Relaxed surfaces of Hf6N7Rb (R3m)

Miller indices refer to the conventional cell with roughly a = 3.2 Å, c = 59.8 Å. A slab's termination, or an adsorbate's site, needn't be the most stable one. Unless it was free, the lattice is the bulk crystal's, which may come from another functional.

A (0001) slab (12 Hf, 14 N and 2 Rb atoms), relaxed in r2SCAN with the first 18 atoms held:
28
Lattice="3.2203 0 0 0 5.5777 0 0 0 35.8095" pbc="T T F"
N 0 0 12.691
N 1.61 2.789 12.691
Hf 0 1.859 14.021
Hf 1.61 4.648 14.021
N 1.61 0.93 15.209
N 0 3.718 15.209
Hf 0 0 16.606
Hf 1.61 2.789 16.606
N 1.61 0.93 17.988
N 0 3.718 17.988
Hf 0 1.859 19.295
Hf 1.61 4.648 19.295
N 0 0 20.561
N 1.61 2.789 20.561
Hf 1.61 0.93 21.852
Hf 0 3.718 21.852
N 0 1.859 23.175
N 1.61 4.648 23.175
Rb 0 0.071 8.011
N 0 1.839 10.307
N 1.61 4.669 10.265
Hf 1.61 0.938 11.228
Hf 0 3.71 11.157
Hf 1.61 2.798 24.619
Hf 0 5.567 24.695
N 1.61 0.95 25.597
N 0 3.697 25.555
Rb 0 1.931 27.803

A (01-12) slab (24 Hf, 28 N and 4 Rb atoms), relaxed in r2SCAN with the first 32 atoms held:
56
Lattice="3.2203 0 0 0 19.9961 0 0 0 30.5887" pbc="T T F"
Hf 0 16.548 12.217
Hf 1.61 7.173 12.275
Hf 0 1.803 12.707
Hf 1.61 13.693 12.884
N 0 5.666 13.068
N 1.61 17.644 13.253
N 1.61 0.415 13.511
Rb 0 10.331 13.504
Hf 1.61 4.262 13.871
N 0 15.051 13.944
N 1.61 7.986 14.218
Hf 0 18.949 14.308
N 1.61 12.551 14.645
N 0 2.891 14.676
Hf 1.61 16.288 14.994
Hf 0 6.914 15.052
Hf 1.61 1.544 15.484
Hf 0 13.433 15.661
N 1.61 5.407 15.845
N 0 17.385 16.03
N 0 0.156 16.288
Rb 1.61 10.071 16.28
Hf 0 4.003 16.647
N 1.61 14.792 16.721
N 0 7.727 16.995
Hf 1.61 18.69 17.085
N 0 12.292 17.421
N 1.61 2.631 17.453
Hf 1.61 6.655 17.829
Hf 0 16.029 17.77
Hf 0 1.285 18.261
Hf 1.61 13.174 18.437
Rb 0 10.896 7.588
N 1.61 8.477 8.728
N 1.61 13.083 9.153
Hf 0 7.509 9.485
Hf 0 13.902 10.067
N 1.61 5.808 10.406
Rb 1.61 10.622 10.629
Hf 0 4.578 11.217
N 1.61 15.43 11.252
N 0 8.229 11.43
N 1.61 3.109 11.842
N 0 12.839 11.859
N 0 5.177 18.624
N 1.61 17.128 18.797
N 1.61 19.907 19.033
Hf 1.61 3.698 19.325
N 0 14.492 19.49
Hf 0 18.437 19.779
N 0 2.449 20.276
Hf 1.61 15.781 20.432
Hf 1.61 0.998 20.88
N 0 16.854 21.546
N 0 19.689 21.774
Hf 1.61 18.24 22.301

A (01-15) slab (24 Hf, 28 N and 4 Rb atoms), relaxed in r2SCAN with the first 29 atoms held:
56
Lattice="3.2203 0 0 1.6101 20.4448 0 0 0 30.015" pbc="T T F"
N 1.61 6.416 12.339
N 1.61 16.116 12.695
Hf 3.22 20.307 12.718
Hf 3.22 5.24 13.019
N 3.22 13.453 13.027
N 1.61 18.822 13.326
N 1.61 10.881 13.382
N 1.61 3.64 13.6
Hf 3.22 17.265 13.918
Hf 3.22 2.14 14.205
Hf 1.61 14.536 14.235
Hf 3.22 11.617 14.508
Rb 1.61 8.202 14.665
N 1.61 0.672 14.817
N 3.22 5.782 15.055
N 3.22 15.482 15.41
Hf 1.61 19.673 15.434
Hf 1.61 4.606 15.735
N 1.61 12.819 15.743
N 3.22 18.188 16.042
N 3.22 10.247 16.097
N 3.22 3.006 16.316
Hf 1.61 16.631 16.633
Hf 1.61 1.506 16.921
Hf 3.22 13.902 16.951
Hf 1.61 10.983 17.224
Rb 3.22 7.568 17.381
N 3.22 0.038 17.532
N 1.61 5.148 17.771
N 1.61 12.16 8.038
Rb 1.61 9.334 8.303
Hf 3.22 12.779 8.984
N 3.22 6.905 9.621
Hf 1.61 5.902 10.295
N 1.61 14.109 10.487
N 3.22 11.458 10.636
N 3.22 4.116 10.997
Hf 1.61 2.807 11.628
Hf 3.22 14.997 11.586
Rb 3.22 8.846 11.7
Hf 1.61 12.155 11.69
N 3.22 1.253 12.033
N 1.61 14.858 18.117
Hf 3.22 19.067 18.117
Hf 3.22 3.842 18.281
N 3.22 12.201 18.419
N 1.61 17.587 18.717
N 1.61 2.389 19.036
Hf 3.22 16.023 19.262
Hf 3.22 0.831 19.532
Hf 1.61 13.299 19.552
N 3.22 19.915 20.299
Hf 1.61 18.399 20.694
N 3.22 14.212 20.799
N 3.22 16.988 21.405
Hf 1.61 15.484 21.736

A (10-11) slab (24 Hf, 28 N and 4 Rb atoms), relaxed in r2SCAN with the first 34 atoms held:
56
Lattice="3.2203 0 0 -1.6101 19.9312 0 0 0 31.1768" pbc="T T F"
N 0 16.141 12.266
Rb 0 11.405 12.487
N 0 6.725 12.706
Hf 0 2.85 12.887
Hf 1.61 17.512 13.133
N 1.61 13.763 13.308
N 1.61 9.183 13.522
Hf 1.61 5.447 13.696
N 1.61 1.588 13.876
N 0 18.742 14.006
Hf 0 14.778 14.191
Hf 0 8.237 14.496
N 0 4.201 14.685
Hf 0 0.25 14.869
N 1.61 16.271 15.052
Rb 1.61 11.535 15.273
N 1.61 6.855 15.492
Hf 1.61 2.98 15.673
Hf 0 17.642 15.919
N 0 13.893 16.094
N 0 9.313 16.307
Hf 0 5.577 16.482
N 0 1.718 16.662
N 1.61 18.872 16.792
Hf 1.61 14.908 16.977
Hf 1.61 8.367 17.282
N 1.61 4.331 17.471
Hf 1.61 0.381 17.655
N 0 16.401 17.838
Rb 0 11.665 18.059
N 0 6.985 18.277
Hf 0 3.11 18.458
Hf 1.61 17.772 18.704
N 1.61 14.023 18.879
N 1.61 8.806 8.029
Hf 0 8.059 8.864
Rb 1.61 11.558 8.924
N 1.61 6.481 10.112
N 0 13.615 10.566
N 0 9.092 10.717
Hf 0 5.439 11.024
Hf 1.61 14.54 11.363
Hf 1.61 8.221 11.636
N 1.61 4.024 11.881
Hf 1.61 5.657 19.173
N 1.61 1.866 19.414
Hf 0 15.216 19.626
N 0 19.027 19.565
N 0 4.549 20.283
Hf 0 0.526 20.358
N 1.61 16.517 20.634
Hf 1.61 3.198 21.094
Hf 0 17.919 21.368
N 0 2.041 22.165
N 1.61 19.137 22.331
Hf 1.61 0.679 22.885

A (01-18) slab (24 Hf, 28 N and 4 Rb atoms), relaxed in r2SCAN with the first 24 atoms held:
56
Lattice="3.2203 0 0 0 21.2531 0 0 0 27.7201" pbc="T T F"
Hf 1.61 6.784 11.796
Hf 0 9.714 11.899
Hf 1.61 12.461 11.933
Hf 0 20.927 12.118
N 1.61 19.265 12.489
Hf 0 17.7 12.897
N 1.61 5.222 13.198
N 0 7.818 13.175
N 1.61 10.501 13.185
N 1.61 16.166 13.316
Hf 0 14.655 13.744
Rb 1.61 2.4 14.129
N 1.61 13.105 14.158
N 0 21.204 14.206
Hf 0 5.808 14.409
Hf 1.61 8.738 14.511
Hf 0 11.485 14.545
Hf 1.61 19.951 14.73
N 0 18.289 15.102
Hf 1.61 16.724 15.51
N 0 4.246 15.81
N 1.61 6.842 15.788
N 0 9.526 15.798
N 0 15.19 15.929
Rb 1.61 3.582 7.198
N 1.61 6.207 7.897
N 0 9.271 8.392
Hf 0 7.065 8.657
N 0 1.55 8.754
Hf 1.61 10.103 9.252
Hf 1.61 0.543 9.425
N 0 19.993 9.946
Hf 1.61 18.657 10.436
N 0 6.286 10.643
N 0 11.421 10.678
N 0 17.077 10.675
N 1.61 8.854 10.852
Rb 0 3.553 10.962
Hf 1.61 15.637 11.265
N 1.61 0.858 11.498
N 0 14.127 11.61
Hf 1.61 13.688 16.299
N 0 12.17 16.746
Hf 1.61 4.941 16.919
N 1.61 20.09 16.889
Hf 1.61 10.551 17.096
Hf 0 7.778 17.189
Hf 0 18.763 17.168
Rb 0 1.146 17.414
N 1.61 17.255 17.754
Hf 0 15.698 18.01
N 1.61 8.64 18.424
N 1.61 14.252 18.575
Hf 0 12.711 18.803
N 1.61 11.284 19.375
Hf 0 9.76 19.527

A (01-18) slab (36 Hf, 42 N and 6 Rb atoms), relaxed in r2SCAN with the first 24 atoms held:
84
Lattice="3.2203 0 0 0 21.2531 0 0 0 32.9452" pbc="T T F"
Hf 0 5.808 14.409
Hf 1.61 8.738 14.511
Hf 0 11.485 14.545
Hf 1.61 19.951 14.73
N 0 18.289 15.102
Hf 1.61 16.724 15.51
N 0 4.246 15.81
N 1.61 6.842 15.788
N 0 9.526 15.798
N 0 15.19 15.929
Hf 1.61 13.679 16.357
Rb 0 1.425 16.741
N 0 12.129 16.77
N 1.61 20.228 16.819
Hf 1.61 4.832 17.022
Hf 0 7.762 17.124
Hf 1.61 10.509 17.158
Hf 0 18.975 17.343
N 1.61 17.313 17.714
Hf 0 15.748 18.122
N 1.61 3.27 18.423
N 0 5.866 18.4
N 1.61 8.55 18.41
N 1.61 14.214 18.541
Rb 1.61 3.385 6.991
N 1.61 6 7.785
N 0 9.09 8.417
Hf 0 6.896 8.507
N 0 1.428 8.613
Hf 1.61 0.433 9.32
Hf 1.61 9.958 9.275
N 0 19.939 9.921
Hf 1.61 18.578 10.444
N 0 6.237 10.541
N 0 11.301 10.623
Rb 0 3.486 10.7
N 0 17.032 10.699
N 1.61 8.779 10.924
Hf 1.61 15.577 11.284
N 1.61 0.852 11.385
N 0 14.044 11.556
Hf 1.61 6.747 11.654
Hf 1.61 12.409 11.821
Hf 0 9.649 11.963
Hf 0 20.941 12.033
N 1.61 19.209 12.45
Hf 0 17.632 12.958
N 1.61 5.262 13.212
N 1.61 10.535 13.237
N 0 7.834 13.303
N 1.61 16.104 13.345
Hf 0 14.575 13.749
Rb 1.61 2.516 13.88
N 0 21.176 14.128
N 1.61 13.11 14.181
Hf 0 12.702 18.958
N 1.61 11.163 19.331
N 0 19.234 19.455
Rb 1.61 0.401 19.647
Hf 0 3.879 19.637
Hf 0 9.544 19.71
Hf 1.61 6.726 19.756
Hf 1.61 18.048 20.004
N 0 16.342 20.339
Hf 1.61 14.731 20.691
N 1.61 4.911 21.004
N 0 7.581 21.012
N 0 2.363 21.144
N 0 13.233 21.114
Hf 1.61 11.729 21.493
N 0 10.218 21.924
Hf 1.61 3.041 22.217
N 1.61 18.133 22.15
Hf 1.61 8.614 22.286
Hf 0 5.859 22.419
Hf 0 16.781 22.402
N 1.61 15.285 22.971
Hf 0 13.738 23.19
Rb 0 20.335 23.154
N 1.61 6.713 23.649
N 1.61 12.294 23.765
Hf 0 10.763 23.994
N 1.61 9.349 24.571
Hf 0 7.829 24.736

A (0 1 -1 11) slab (30 Hf, 35 N and 5 Rb atoms), relaxed in r2SCAN with the first 28 atoms held:
70
Lattice="3.2203 0 0 1.6101 22.382 0 0 0 28.9076" pbc="T T F"
Hf 3.22 9.455 12.146
Hf 1.61 15.422 12.075
N 3.22 13.834 12.304
Hf 1.61 12.18 12.5
N 1.61 4.843 12.912
N 3.22 7.423 13.192
N 1.61 21.872 13.298
Rb 1.61 1.932 13.507
N 1.61 10.088 13.515
Hf 3.22 20.566 13.672
N 1.61 18.873 13.847
Hf 3.22 17.271 14.07
Hf 3.22 5.283 14.183
N 1.61 15.698 14.307
Hf 1.61 8.181 14.626
Hf 3.22 14.147 14.555
N 1.61 12.56 14.785
Hf 3.22 10.906 14.981
N 3.22 3.568 15.392
N 1.61 6.149 15.673
N 3.22 20.598 15.778
Rb 3.22 0.658 15.987
N 3.22 8.813 15.996
Hf 1.61 19.292 16.153
N 3.22 17.598 16.328
Hf 1.61 15.997 16.55
Hf 1.61 4.009 16.664
N 3.22 14.424 16.788
Rb 1.61 3.827 6.643
N 1.61 6.356 7.611
N 3.22 1.663 8.01
Hf 3.22 7.136 8.45
Hf 1.61 0.6 8.58
N 3.22 9.328 8.558
N 1.61 21.142 8.944
N 1.61 18.156 9.347
Hf 3.22 19.735 9.271
Hf 1.61 10.133 9.445
Hf 3.22 16.578 9.739
N 1.61 15.027 9.81
Hf 3.22 13.41 10.166
Rb 3.22 3.443 10.447
N 3.22 6.206 10.376
N 1.61 0.73 10.685
N 1.61 8.734 10.998
N 3.22 11.366 11.053
Hf 1.61 21.883 11.161
N 3.22 20.111 11.341
Hf 1.61 6.601 11.545
Hf 1.61 18.48 11.641
N 3.22 16.943 11.86
Hf 1.61 12.885 16.974
Hf 3.22 6.853 17.116
N 3.22 11.321 17.266
Hf 1.61 9.662 17.39
N 1.61 2.373 18.036
N 3.22 4.916 18.151
N 1.61 19.18 18.306
N 1.61 7.603 18.456
Hf 3.22 17.812 18.451
Hf 3.22 14.704 18.904
N 1.61 16.264 18.884
Rb 3.22 21.398 19.136
Hf 3.22 2.99 19.159
N 1.61 13.137 19.293
Hf 3.22 11.588 19.368
Hf 1.61 5.83 19.797
Hf 3.22 8.5 19.757
N 1.61 10.098 19.76
N 3.22 6.691 20.728
